Relaxed structures from a DFT study of OH on S's site in free-standing monolayer 2H-MoS2

They can include metastable forms and reference structures, such as a clean host or a free molecule. Learned potentials proposed many of the starting structures, and made any amorphous part.

A slab (HMo36OS71, charge +2, net moment 1 μB), relaxed in r2SCAN+rVV10:
109
Lattice="19.0338 0 0 -9.5169 16.4837 0 0 0 19" pbc="T T F"
S 0.002 1.83 7.637
S 6.342 1.839 7.708
S 9.517 1.837 7.711
S 12.693 1.839 7.704
S 3.174 1.85 7.681
S 15.861 1.851 7.677
S -1.603 4.57 7.678
S 1.604 4.568 7.68
S 4.763 4.581 7.709
S 7.931 4.581 7.715
S 11.102 4.581 7.713
S 14.271 4.581 7.707
S -3.177 7.319 7.706
S 0.001 7.319 7.695
S 3.178 7.318 7.707
S 6.348 7.324 7.714
S 9.517 7.325 7.717
S 12.686 7.325 7.714
S -4.763 10.07 7.712
S -1.589 10.068 7.706
S 1.59 10.068 7.705
S 4.764 10.069 7.711
S 7.934 10.07 7.714
S 11.101 10.071 7.715
S -6.352 12.819 7.708
S -3.178 12.82 7.707
S 0 12.82 7.706
S 3.178 12.819 7.704
S 6.354 12.819 7.705
S 9.518 12.814 7.708
S -7.946 15.556 7.68
S -4.763 15.57 7.696
S -1.589 15.572 7.706
S 1.589 15.572 7.704
S 4.765 15.57 7.693
S 7.949 15.557 7.678
Mo 0.001 0.015 9.21
Mo 3.152 0.011 9.235
Mo 15.883 0.012 9.231
Mo -1.572 2.739 9.208
Mo 1.572 2.738 9.211
Mo 0 5.47 9.233
Mo 6.336 0.005 9.257
Mo 9.518 0.003 9.26
Mo 12.699 0.005 9.253
Mo 4.749 2.749 9.262
Mo 7.928 2.749 9.266
Mo 11.107 2.749 9.264
Mo 14.286 2.749 9.258
Mo 3.169 5.484 9.261
Mo 6.345 5.493 9.269
Mo 9.517 5.494 9.27
Mo 12.69 5.494 9.268
Mo 15.865 5.484 9.259
Mo -1.586 8.23 9.256
Mo 1.587 8.23 9.256
Mo 4.76 8.237 9.266
Mo 7.931 8.241 9.27
Mo 11.103 8.241 9.27
Mo 14.275 8.237 9.265
Mo -3.175 10.986 9.261
Mo 0.001 10.984 9.257
Mo 3.176 10.987 9.259
Mo 6.349 10.99 9.265
Mo 9.517 10.989 9.269
Mo 12.686 10.99 9.266
Mo -4.767 13.741 9.257
Mo -1.589 13.738 9.258
Mo 1.59 13.738 9.256
Mo 4.769 13.741 9.254
Mo 7.938 13.744 9.259
Mo 11.097 13.743 9.261
O -0.003 1.831 10.393
S 3.13 1.834 10.793
S 6.335 1.831 10.816
S 9.518 1.831 10.816
S 12.701 1.831 10.813
S 15.905 1.834 10.79
S -1.568 4.54 10.791
S 1.567 4.539 10.793
S 4.753 4.575 10.821
S 7.93 4.577 10.824
S 11.105 4.576 10.822
S 14.281 4.575 10.818
S -3.167 7.315 10.814
S 0 7.299 10.8
S 3.167 7.316 10.815
S 6.343 7.325 10.824
S 9.517 7.325 10.825
S 12.691 7.324 10.823
S -4.758 10.072 10.818
S -1.585 10.065 10.81
S 1.586 10.065 10.809
S 4.759 10.073 10.816
S 7.931 10.075 10.823
S 11.104 10.075 10.824
S -6.35 12.829 10.816
S -3.178 12.824 10.81
S 0.001 12.82 10.808
S 3.18 12.825 10.808
S 6.351 12.829 10.813
S 9.517 12.827 10.82
S -7.955 15.603 10.792
S -4.78 15.581 10.802
S -1.592 15.571 10.81
S 1.594 15.571 10.808
S 4.782 15.581 10.798
S 7.955 15.603 10.791
H -0.007 1.829 11.363

A slab (HMo36OS71, charge +1), relaxed in r2SCAN+rVV10:
109
Lattice="19.0338 0 0 -9.5169 16.4837 0 0 0 19" pbc="T T F"
S 0.002 1.83 7.639
S 3.177 1.85 7.684
S 6.344 1.838 7.713
S 9.517 1.836 7.716
S 12.691 1.838 7.71
S 15.859 1.851 7.681
S -1.604 4.573 7.682
S 1.605 4.571 7.684
S 4.765 4.582 7.714
S 7.932 4.581 7.72
S 11.102 4.582 7.718
S 14.269 4.583 7.712
S -3.178 7.322 7.71
S 0.001 7.323 7.699
S 3.179 7.321 7.711
S 6.349 7.325 7.719
S 9.517 7.326 7.722
S 12.686 7.326 7.719
S -4.762 10.071 7.716
S -1.588 10.07 7.709
S 1.589 10.07 7.709
S 4.763 10.07 7.715
S 7.934 10.07 7.719
S 11.102 10.07 7.72
S -6.35 12.817 7.713
S -3.176 12.82 7.71
S 0 12.82 7.709
S 3.176 12.819 7.708
S 6.352 12.817 7.71
S 9.518 12.813 7.713
S -7.944 15.554 7.684
S -4.76 15.569 7.701
S -1.587 15.571 7.71
S 1.587 15.571 7.708
S 4.762 15.569 7.698
S 7.946 15.554 7.682
Mo 0 0.015 9.212
Mo 3.154 0.011 9.24
Mo 15.882 0.011 9.236
Mo -1.572 2.739 9.21
Mo 1.573 2.738 9.213
Mo 0 5.472 9.238
Mo 6.338 0.004 9.263
Mo 9.518 0.002 9.267
Mo 12.697 0.004 9.26
Mo 4.75 2.749 9.267
Mo 7.929 2.749 9.273
Mo 11.107 2.749 9.272
Mo 14.285 2.749 9.264
Mo -3.169 5.486 9.264
Mo 3.17 5.485 9.267
Mo 6.345 5.494 9.276
Mo 9.517 5.494 9.278
Mo 12.689 5.494 9.275
Mo -1.586 8.233 9.262
Mo 1.587 8.233 9.262
Mo 4.76 8.238 9.273
Mo 7.932 8.241 9.278
Mo 11.103 8.241 9.278
Mo 14.275 8.238 9.272
Mo -3.174 10.987 9.268
Mo 0.001 10.985 9.264
Mo 3.175 10.987 9.267
Mo 6.348 10.99 9.272
Mo 9.517 10.989 9.276
Mo 12.687 10.99 9.273
Mo -4.765 13.74 9.264
Mo -1.588 13.738 9.265
Mo 1.59 13.737 9.263
Mo 4.767 13.74 9.26
Mo 7.937 13.743 9.265
Mo 11.098 13.742 9.267
O -0.003 1.831 10.393
S 3.13 1.834 10.798
S 6.336 1.831 10.824
S 9.519 1.83 10.827
S 12.7 1.831 10.821
S 15.906 1.834 10.795
S -1.568 4.54 10.796
S 1.567 4.539 10.797
S 4.754 4.576 10.828
S 7.931 4.577 10.834
S 11.105 4.577 10.832
S 14.281 4.576 10.825
S -3.167 7.317 10.822
S 0 7.301 10.808
S 3.167 7.318 10.823
S 6.343 7.325 10.833
S 9.517 7.326 10.835
S 12.692 7.325 10.833
S -4.757 10.073 10.827
S -1.584 10.066 10.819
S 1.586 10.067 10.819
S 4.758 10.074 10.826
S 7.93 10.075 10.833
S 11.104 10.075 10.833
S -6.348 12.828 10.824
S -3.176 12.824 10.821
S 0.001 12.82 10.819
S 3.178 12.825 10.818
S 6.349 12.829 10.822
S 9.517 12.826 10.827
S -7.955 15.604 10.797
S -4.779 15.58 10.809
S -1.591 15.57 10.82
S 1.593 15.57 10.818
S 4.781 15.58 10.806
S 7.955 15.603 10.795
H -0.005 1.829 11.361

A slab (HMo36OS71, net moment 1 μB), relaxed in r2SCAN+rVV10:
109
Lattice="19.0338 0 0 -9.5169 16.4837 0 0 0 19" pbc="T T F"
S 0.01 1.837 7.627
S 3.21 1.825 7.618
S 1.599 4.611 7.619
S 6.359 1.83 7.667
S 9.521 1.832 7.682
S 12.688 1.835 7.68
S 15.854 1.844 7.656
S -1.604 4.566 7.665
S 4.771 4.585 7.663
S 7.939 4.581 7.681
S 11.106 4.581 7.691
S 14.271 4.58 7.69
S -3.177 7.318 7.693
S -0.006 7.329 7.67
S 3.179 7.337 7.667
S 6.352 7.331 7.681
S 9.522 7.328 7.694
S 12.689 7.326 7.698
S -4.762 10.07 7.697
S -1.591 10.071 7.686
S 1.585 10.075 7.678
S 4.762 10.075 7.682
S 7.935 10.073 7.691
S 11.103 10.072 7.698
S -6.353 12.82 7.693
S -3.175 12.816 7.686
S -0.002 12.818 7.682
S 3.172 12.818 7.678
S 6.348 12.816 7.68
S 9.517 12.815 7.69
S -7.95 15.559 7.665
S -4.757 15.56 7.67
S -1.584 15.564 7.678
S 1.585 15.567 7.678
S 4.754 15.564 7.667
S 7.94 15.554 7.656
Mo 1.626 2.766 9.11
Mo 3.162 0.005 9.208
Mo 6.343 0.002 9.227
Mo 9.517 -0.001 9.235
Mo 12.691 0 9.23
Mo 15.868 0.003 9.208
Mo 19.016 0.011 9.197
Mo 4.762 2.743 9.208
Mo 7.933 2.747 9.234
Mo 11.105 2.746 9.241
Mo 14.277 2.744 9.237
Mo 17.447 2.726 9.197
Mo -0.001 5.481 9.209
Mo 3.172 5.498 9.207
Mo 6.348 5.495 9.231
Mo 9.518 5.494 9.246
Mo 15.865 5.478 9.244
Mo -1.583 8.237 9.239
Mo 1.588 8.238 9.227
Mo 4.76 8.242 9.234
Mo 7.932 8.242 9.246
Mo -3.173 10.988 9.247
Mo -0.001 10.986 9.238
Mo 3.173 10.988 9.235
Mo 6.345 10.99 9.242
Mo -4.76 13.739 9.239
Mo -1.588 13.736 9.238
Mo 1.587 13.736 9.234
Mo 4.76 13.737 9.231
Mo 7.93 13.739 9.237
Mo 11.091 13.747 9.244
Mo 12.69 5.492 9.251
Mo -4.757 8.237 9.252
Mo 11.104 8.242 9.254
Mo -6.348 10.992 9.252
Mo 9.516 10.99 9.251
O -0.124 1.76 10.433
S 3.13 1.845 10.743
S 1.578 4.532 10.741
S 6.334 1.833 10.781
S 9.515 1.828 10.793
S 12.693 1.825 10.792
S 15.887 1.824 10.773
S -1.555 4.539 10.773
S 4.749 4.572 10.768
S 7.925 4.576 10.794
S 11.102 4.574 10.803
S 14.28 4.569 10.801
S -3.163 7.314 10.799
S 0.006 7.305 10.777
S 3.169 7.314 10.781
S 6.34 7.321 10.794
S 9.514 7.324 10.805
S 12.691 7.323 10.809
S -4.757 10.073 10.805
S -1.582 10.068 10.797
S 1.587 10.066 10.788
S 4.755 10.071 10.793
S 7.927 10.074 10.803
S 11.102 10.076 10.809
S -6.35 12.834 10.799
S -3.173 12.825 10.797
S 0.001 12.82 10.792
S 3.174 12.822 10.789
S 6.342 12.826 10.792
S 9.511 12.828 10.802
S -7.949 15.615 10.773
S -4.772 15.582 10.777
S -1.591 15.571 10.788
S 1.589 15.567 10.789
S 4.77 15.574 10.777
S 7.938 15.593 10.773
H -0.295 1.663 11.382

A slab (HMo36OS71, net moment 1 μB), relaxed in r2SCAN+rVV10:
109
Lattice="19.0338 0 0 -9.5169 16.4837 0 0 0 19" pbc="T T F"
S 0.003 1.838 7.651
S 3.193 1.838 7.69
S 6.351 1.835 7.724
S 9.517 1.833 7.73
S 12.684 1.834 7.724
S 15.846 1.846 7.688
S -1.605 4.581 7.695
S 1.599 4.585 7.694
S 4.768 4.582 7.724
S 7.935 4.581 7.735
S 11.1 4.581 7.736
S 14.264 4.58 7.728
S -3.179 7.323 7.73
S -0.001 7.329 7.713
S 3.179 7.324 7.725
S 6.349 7.327 7.735
S 9.517 7.326 7.74
S 12.686 7.326 7.738
S -4.763 10.071 7.735
S -1.589 10.073 7.726
S 1.588 10.073 7.726
S 4.762 10.071 7.731
S 7.933 10.07 7.737
S 11.101 10.071 7.738
S -6.349 12.817 7.73
S -3.173 12.817 7.726
S 0 12.819 7.725
S 3.173 12.817 7.724
S 6.347 12.816 7.725
S 9.515 12.812 7.729
S -7.939 15.553 7.695
S -4.754 15.563 7.713
S -1.584 15.567 7.725
S 1.584 15.568 7.724
S 4.755 15.565 7.712
S 7.94 15.551 7.69
Mo 15.876 0.007 9.247
Mo 19.028 0 9.218
Mo 1.603 2.744 9.209
Mo 17.434 2.743 9.216
Mo 3.161 0.001 9.25
Mo 6.342 0.001 9.275
Mo 9.518 -0.001 9.281
Mo 12.692 0.001 9.274
Mo 4.757 2.745 9.274
Mo 7.932 2.747 9.286
Mo 11.103 2.746 9.287
Mo 14.277 2.743 9.276
Mo -0.007 5.483 9.25
Mo 3.172 5.486 9.274
Mo 6.346 5.494 9.287
Mo 9.517 5.495 9.294
Mo 12.688 5.493 9.291
Mo 15.861 5.481 9.279
Mo -1.582 8.239 9.277
Mo 1.585 8.237 9.275
Mo 4.76 8.24 9.286
Mo 7.931 8.242 9.294
Mo 11.103 8.242 9.296
Mo 14.274 8.238 9.29
Mo -3.173 10.988 9.285
Mo 0 10.987 9.28
Mo 3.174 10.989 9.282
Mo 6.346 10.99 9.287
Mo 9.516 10.989 9.292
Mo 12.685 10.99 9.29
Mo -4.758 13.74 9.277
Mo -1.587 13.735 9.28
Mo 1.588 13.736 9.279
Mo 4.761 13.737 9.274
Mo 7.931 13.743 9.277
Mo 11.095 13.745 9.28
O -0.017 1.823 10.383
S 3.139 1.831 10.803
S 6.338 1.829 10.834
S 9.517 1.827 10.84
S 12.696 1.826 10.835
S 15.897 1.829 10.806
S -1.568 4.541 10.806
S 1.57 4.539 10.798
S 4.752 4.572 10.832
S 7.929 4.576 10.845
S 11.104 4.575 10.846
S 14.278 4.569 10.836
S -3.165 7.316 10.834
S 0 7.305 10.82
S 3.168 7.316 10.832
S 6.342 7.324 10.845
S 12.692 7.324 10.848
S -4.758 10.073 10.842
S -1.584 10.068 10.836
S 1.585 10.068 10.833
S 4.756 10.073 10.84
S 7.929 10.076 10.847
S 11.103 10.077 10.849
S -6.348 12.832 10.835
S -3.174 12.823 10.836
S 0.001 12.819 10.834
S 3.176 12.823 10.833
S 6.345 12.83 10.835
S 9.513 12.829 10.837
S -7.953 15.607 10.807
S -4.774 15.576 10.82
S -1.59 15.568 10.833
S 1.591 15.568 10.833
S 4.776 15.577 10.816
S 7.95 15.604 10.806
S 9.516 7.325 10.851
H -0.035 1.818 11.349

A slab (HMo36OS71, net moment 1 μB), relaxed in HSE06:
109
Lattice="18.902 0 0 -9.451 16.3696 0 0 0 19" pbc="T T F"
S 3.194 1.82 7.682
S 6.316 1.817 7.726
S 9.451 1.817 7.731
S 12.587 1.818 7.725
S 15.713 1.825 7.685
S 0.002 1.856 7.666
S 4.738 4.546 7.728
S 7.88 4.548 7.736
S 11.021 4.548 7.736
S 14.161 4.547 7.729
S -1.591 4.555 7.705
S 1.585 4.552 7.706
S -3.159 7.272 7.73
S -0.001 7.28 7.716
S 3.156 7.27 7.728
S 6.305 7.276 7.737
S 9.45 7.277 7.74
S 12.596 7.276 7.737
S -4.731 10.003 7.734
S -1.578 10.002 7.727
S 1.577 10.002 7.727
S 4.73 10.002 7.733
S 7.878 10.004 7.737
S 11.023 10.005 7.738
S -6.306 12.732 7.729
S -3.15 12.727 7.727
S 0 12.728 7.727
S 3.151 12.727 7.726
S 6.306 12.733 7.729
S 9.451 12.732 7.731
S -7.888 15.459 7.703
S -4.717 15.453 7.717
S -1.571 15.456 7.726
S 1.572 15.456 7.725
S 4.719 15.455 7.716
S 7.89 15.46 7.703
Mo 0 0.027 9.22
Mo 3.148 0.003 9.249
Mo 15.756 0.006 9.248
Mo 1.642 2.702 9.214
Mo 17.266 2.712 9.216
Mo 4.737 2.717 9.271
Mo 7.88 2.725 9.281
Mo 11.022 2.725 9.281
Mo 14.165 2.719 9.272
Mo 3.155 5.446 9.269
Mo 15.743 5.446 9.271
Mo -0.006 5.456 9.25
Mo 6.304 5.454 9.282
Mo 9.45 5.457 9.286
Mo 12.596 5.455 9.283
Mo -1.574 8.181 9.271
Mo 1.574 8.18 9.27
Mo 4.727 8.183 9.28
Mo 7.876 8.187 9.287
Mo 11.024 8.187 9.287
Mo 14.173 8.184 9.281
Mo -6.305 10.917 9.282
Mo -3.152 10.912 9.277
Mo 0 10.91 9.274
Mo 3.152 10.912 9.276
Mo 6.304 10.917 9.281
Mo 9.45 10.918 9.284
Mo -4.726 13.641 9.271
Mo -1.575 13.638 9.274
Mo 1.576 13.638 9.273
Mo 4.727 13.642 9.27
Mo -7.881 13.655 9.274
Mo 7.88 13.656 9.273
Mo -3.147 16.367 9.27
Mo 0.001 16.366 9.276
Mo 3.148 16.368 9.27
O -0.005 1.838 10.373
S 3.151 1.804 10.815
S 6.306 1.811 10.823
S 9.451 1.812 10.828
S 12.597 1.811 10.824
S 15.755 1.808 10.813
S -1.568 4.516 10.791
S 1.565 4.51 10.786
S 4.725 4.537 10.82
S 7.875 4.543 10.831
S 11.024 4.544 10.832
S 14.173 4.538 10.822
S -3.148 7.266 10.82
S -0.001 7.261 10.811
S 3.146 7.264 10.819
S 6.298 7.274 10.83
S 9.45 7.277 10.835
S 12.601 7.275 10.832
S -4.726 10.005 10.827
S -1.575 9.998 10.822
S 1.575 9.998 10.821
S 4.725 10.004 10.826
S 7.875 10.009 10.832
S 11.025 10.009 10.833
S -6.305 12.744 10.822
S -3.152 12.732 10.822
S 0.001 12.728 10.821
S 3.153 12.732 10.821
S 6.304 12.744 10.821
S 9.45 12.746 10.824
S -7.895 15.504 10.796
S -4.734 15.463 10.809
S -1.576 15.456 10.821
S 1.578 15.456 10.821
S 4.736 15.465 10.808
S 7.896 15.504 10.795
H -0.015 1.827 11.334

A slab (HMo36OS71, net moment 1 μB), relaxed in HSE06:
109
Lattice="18.902 0 0 -9.451 16.3696 0 0 0 19" pbc="T T F"
S 0.01 1.825 7.645
S 3.2 1.801 7.61
S 1.584 4.597 7.61
S 6.321 1.815 7.664
S 9.459 1.819 7.681
S 12.603 1.823 7.683
S 15.75 1.834 7.669
S -1.592 4.53 7.679
S 14.175 4.55 7.695
S 4.74 4.555 7.658
S 7.887 4.55 7.678
S 11.032 4.551 7.691
S -3.154 7.269 7.698
S -0.008 7.281 7.676
S 3.157 7.294 7.664
S 6.309 7.283 7.679
S 9.458 7.279 7.693
S 12.603 7.276 7.701
S -4.728 10.002 7.702
S -1.58 10.003 7.691
S 1.573 10.008 7.68
S 4.73 10.01 7.681
S 7.882 10.006 7.692
S 11.028 10.005 7.701
S -6.308 12.732 7.698
S -3.153 12.727 7.691
S -0.002 12.73 7.684
S 3.15 12.732 7.679
S 6.306 12.731 7.683
S 9.453 12.729 7.695
S -4.724 15.45 7.675
S -7.899 15.454 7.679
S -1.572 15.456 7.68
S 1.575 15.46 7.679
S 4.723 15.458 7.672
S 7.888 15.451 7.669
Mo 1.632 2.759 9.087
Mo 3.142 0.001 9.208
Mo 6.302 0.002 9.22
Mo 9.453 0 9.228
Mo 12.603 0 9.225
Mo 15.756 0.002 9.211
Mo 18.882 0.014 9.21
Mo 4.736 2.724 9.194
Mo 7.88 2.728 9.224
Mo 11.029 2.728 9.234
Mo 14.178 2.726 9.235
Mo 17.328 2.705 9.21
Mo -0.003 5.448 9.209
Mo 15.756 5.443 9.244
Mo 3.152 5.466 9.193
Mo 6.305 5.459 9.218
Mo 9.454 5.457 9.236
Mo 12.603 5.455 9.245
Mo -4.724 8.181 9.249
Mo -1.574 8.183 9.236
Mo 1.578 8.184 9.22
Mo 4.728 8.188 9.224
Mo 7.878 8.187 9.236
Mo 11.028 8.185 9.247
Mo -6.303 10.916 9.249
Mo -3.15 10.913 9.243
Mo 0 10.912 9.233
Mo 3.151 10.914 9.228
Mo 6.302 10.915 9.234
Mo 9.451 10.915 9.245
Mo -4.726 13.643 9.236
Mo -1.575 13.641 9.233
Mo 1.576 13.642 9.228
Mo 4.727 13.642 9.225
Mo 7.875 13.643 9.235
Mo 11.017 13.652 9.243
O -0.162 1.726 10.459
S 3.116 1.838 10.723
S 1.575 4.505 10.722
S 4.718 4.542 10.745
S 6.293 1.823 10.763
S 9.449 1.817 10.776
S 12.602 1.813 10.779
S 15.765 1.811 10.768
S -1.545 4.516 10.766
S 7.87 4.545 10.774
S 11.024 4.543 10.787
S 14.179 4.539 10.791
S -3.141 7.267 10.789
S 0.008 7.261 10.767
S 3.15 7.265 10.763
S 6.296 7.271 10.774
S 9.448 7.273 10.788
S 12.602 7.273 10.796
S -4.723 10.005 10.794
S -1.57 10.001 10.786
S 1.578 9.998 10.774
S 4.724 10.002 10.776
S 7.872 10.003 10.787
S 11.025 10.005 10.796
S -6.303 12.744 10.789
S -3.149 12.737 10.785
S 0.002 12.733 10.778
S 3.152 12.733 10.774
S 6.297 12.735 10.779
S 9.446 12.738 10.79
S -7.888 15.502 10.766
S -4.734 15.474 10.766
S -1.578 15.465 10.774
S 1.578 15.46 10.774
S 4.733 15.464 10.767
S 7.876 15.476 10.768
H -0.377 1.603 11.39

A slab (HMo36OS71, charge -1), relaxed in r2SCAN+rVV10:
109
Lattice="19.0338 0 0 -9.5169 16.4837 0 0 0 19" pbc="T T F"
S 3.221 1.82 7.549
S -0.012 1.825 7.601
S 6.367 1.827 7.618
S 9.526 1.83 7.646
S 1.6 4.624 7.55
S 4.778 4.589 7.608
S 7.947 4.582 7.641
S -0.009 7.327 7.634
S 3.18 7.346 7.618
S 6.356 7.338 7.641
S 1.582 10.078 7.642
S 4.762 10.08 7.646
S -0.005 12.817 7.649
S 3.17 12.82 7.647
S -4.76 15.558 7.633
S -1.583 15.56 7.641
S 1.585 15.565 7.646
S 4.755 15.566 7.644
S 12.693 1.833 7.654
S 15.875 1.843 7.664
S -1.598 4.535 7.662
S 11.114 4.581 7.664
S 14.282 4.577 7.671
S -3.172 7.304 7.675
S 9.528 7.332 7.664
S 12.695 7.325 7.676
S -4.763 10.07 7.675
S -1.594 10.069 7.659
S 7.939 10.082 7.664
S 11.106 10.079 7.676
S -6.363 12.832 7.675
S -3.179 12.814 7.658
S 6.348 12.822 7.654
S 9.519 12.827 7.671
S -7.974 15.58 7.662
S 7.949 15.574 7.664
Mo 1.621 2.763 9.006
Mo 4.765 2.745 9.147
Mo 3.174 5.5 9.147
Mo 3.169 0.027 9.165
Mo 6.344 0.002 9.185
Mo -0.03 0.067 9.225
Mo -1.546 2.688 9.225
Mo 7.933 2.746 9.192
Mo 11.104 2.742 9.211
Mo 14.269 2.745 9.218
Mo 0.02 5.476 9.166
Mo 6.35 5.497 9.183
Mo 9.521 5.494 9.212
Mo 12.696 5.49 9.228
Mo 15.87 5.466 9.231
Mo -4.752 8.236 9.23
Mo -1.579 8.234 9.211
Mo 1.588 8.238 9.185
Mo 4.758 8.243 9.193
Mo 7.933 8.245 9.212
Mo 11.107 8.244 9.228
Mo -6.346 10.997 9.23
Mo -3.172 10.988 9.22
Mo -0.002 10.986 9.205
Mo 3.17 10.987 9.2
Mo 6.341 10.991 9.211
Mo 9.517 10.997 9.228
Mo -4.76 13.745 9.211
Mo -1.588 13.735 9.205
Mo 1.583 13.734 9.202
Mo 4.754 13.736 9.205
Mo 7.926 13.731 9.218
Mo 11.082 13.758 9.23
Mo -0.002 16.481 9.2
Mo 3.17 16.48 9.204
Mo 6.336 16.478 9.201
O -0.297 1.662 10.646
S 6.325 1.836 10.735
S 3.103 1.866 10.681
S 1.582 4.498 10.68
S 4.745 4.571 10.709
S 0.018 7.296 10.739
S 3.167 7.305 10.736
S -4.774 15.597 10.738
S 9.508 1.827 10.757
S 12.682 1.821 10.769
S 15.865 1.818 10.765
S -1.526 4.54 10.762
S 7.921 4.575 10.751
S 11.1 4.572 10.772
S 14.281 4.566 10.786
S -3.154 7.309 10.776
S 6.337 7.318 10.751
S 9.512 7.323 10.772
S 12.693 7.323 10.784
S -4.754 10.076 10.781
S -1.579 10.067 10.768
S 1.587 10.061 10.752
S 4.751 10.066 10.757
S 7.923 10.073 10.772
S 11.103 10.078 10.784
S -6.35 12.845 10.775
S -3.173 12.829 10.768
S -0.002 12.819 10.759
S 3.167 12.817 10.757
S 6.332 12.819 10.769
S 9.509 12.832 10.786
S -7.933 15.64 10.761
S -1.596 15.573 10.751
S 1.581 15.564 10.757
S 4.754 15.565 10.761
S 7.922 15.578 10.764
H -0.781 1.384 11.451

A slab (HMo36OS71, charge -1, net moment 2 μB), relaxed in r2SCAN+rVV10:
109
Lattice="19.0338 0 0 -9.5169 16.4837 0 0 0 19" pbc="T T F"
S -0.004 1.83 7.663
S 3.189 1.836 7.702
S 6.346 1.832 7.74
S 9.513 1.831 7.746
S 12.68 1.832 7.741
S 15.837 1.836 7.704
S -1.607 4.588 7.704
S 1.598 4.59 7.702
S 4.763 4.581 7.74
S 14.262 4.58 7.741
S -3.182 7.325 7.741
S -0.005 7.334 7.726
S 3.173 7.326 7.741
S -4.766 10.069 7.746
S -1.592 10.074 7.739
S 1.583 10.075 7.739
S 4.756 10.07 7.747
S -6.351 12.812 7.741
S -3.174 12.815 7.739
S -0.004 12.818 7.739
S 3.165 12.815 7.739
S 6.34 12.812 7.741
S 9.512 12.808 7.741
S -7.933 15.545 7.703
S 7.923 15.545 7.704
S -4.754 15.56 7.726
S -1.587 15.564 7.739
S 1.578 15.564 7.739
S 4.745 15.56 7.727
S 7.929 4.579 7.751
S 11.096 4.578 7.751
S 6.344 7.325 7.751
S 9.512 7.323 7.754
S 12.681 7.324 7.751
S 7.927 10.067 7.751
S 11.097 10.067 7.751
Mo 1.606 2.758 9.219
Mo 17.421 2.755 9.221
Mo 9.511 16.458 9.22
Mo 3.163 0.001 9.26
Mo 15.862 0 9.261
Mo 4.749 2.744 9.287
Mo 7.927 2.745 9.3
Mo 11.098 2.745 9.301
Mo 14.276 2.744 9.289
Mo -0.004 5.486 9.26
Mo 3.166 5.488 9.287
Mo 6.34 5.492 9.302
Mo 9.512 5.492 9.307
Mo 12.685 5.492 9.302
Mo 15.859 5.487 9.288
Mo -1.587 8.241 9.287
Mo 1.578 8.241 9.287
Mo 4.755 8.239 9.3
Mo 7.926 8.239 9.307
Mo 11.098 8.239 9.307
Mo 14.269 8.239 9.3
Mo -3.176 10.987 9.296
Mo -0.005 10.987 9.293
Mo 3.167 10.987 9.296
Mo 6.34 10.986 9.301
Mo 9.512 10.987 9.302
Mo 12.684 10.985 9.3
Mo -4.76 13.736 9.287
Mo -1.591 13.733 9.292
Mo 1.581 13.734 9.293
Mo 4.751 13.736 9.288
Mo 7.929 13.738 9.288
Mo 11.095 13.738 9.288
Mo -3.177 16.477 9.287
Mo -0.004 16.48 9.296
Mo 3.168 16.477 9.288
O -0.002 1.831 10.372
S 3.132 1.828 10.813
S 6.332 1.825 10.843
S 12.693 1.824 10.845
S 15.894 1.828 10.815
S -1.571 4.544 10.812
S 1.563 4.545 10.812
S 4.746 4.571 10.843
S 14.279 4.571 10.844
S -3.169 7.318 10.844
S -0.005 7.307 10.828
S 3.16 7.318 10.843
S -1.589 10.068 10.846
S 1.579 10.068 10.846
S -6.35 12.827 10.843
S -3.178 12.821 10.845
S -0.005 12.818 10.846
S 3.169 12.821 10.846
S 6.341 12.827 10.844
S 9.512 12.828 10.844
S -7.953 15.598 10.812
S -4.777 15.573 10.828
S -1.594 15.565 10.845
S 1.584 15.565 10.846
S 4.768 15.573 10.829
S 7.944 15.598 10.814
S 9.512 1.825 10.852
S 7.923 4.573 10.857
S 11.101 4.573 10.858
S 6.336 7.322 10.857
S 9.512 7.323 10.862
S 12.688 7.322 10.857
S -4.761 10.072 10.852
S 4.751 10.072 10.852
S 7.925 10.074 10.858
S 11.099 10.074 10.857
H 0 1.833 11.337
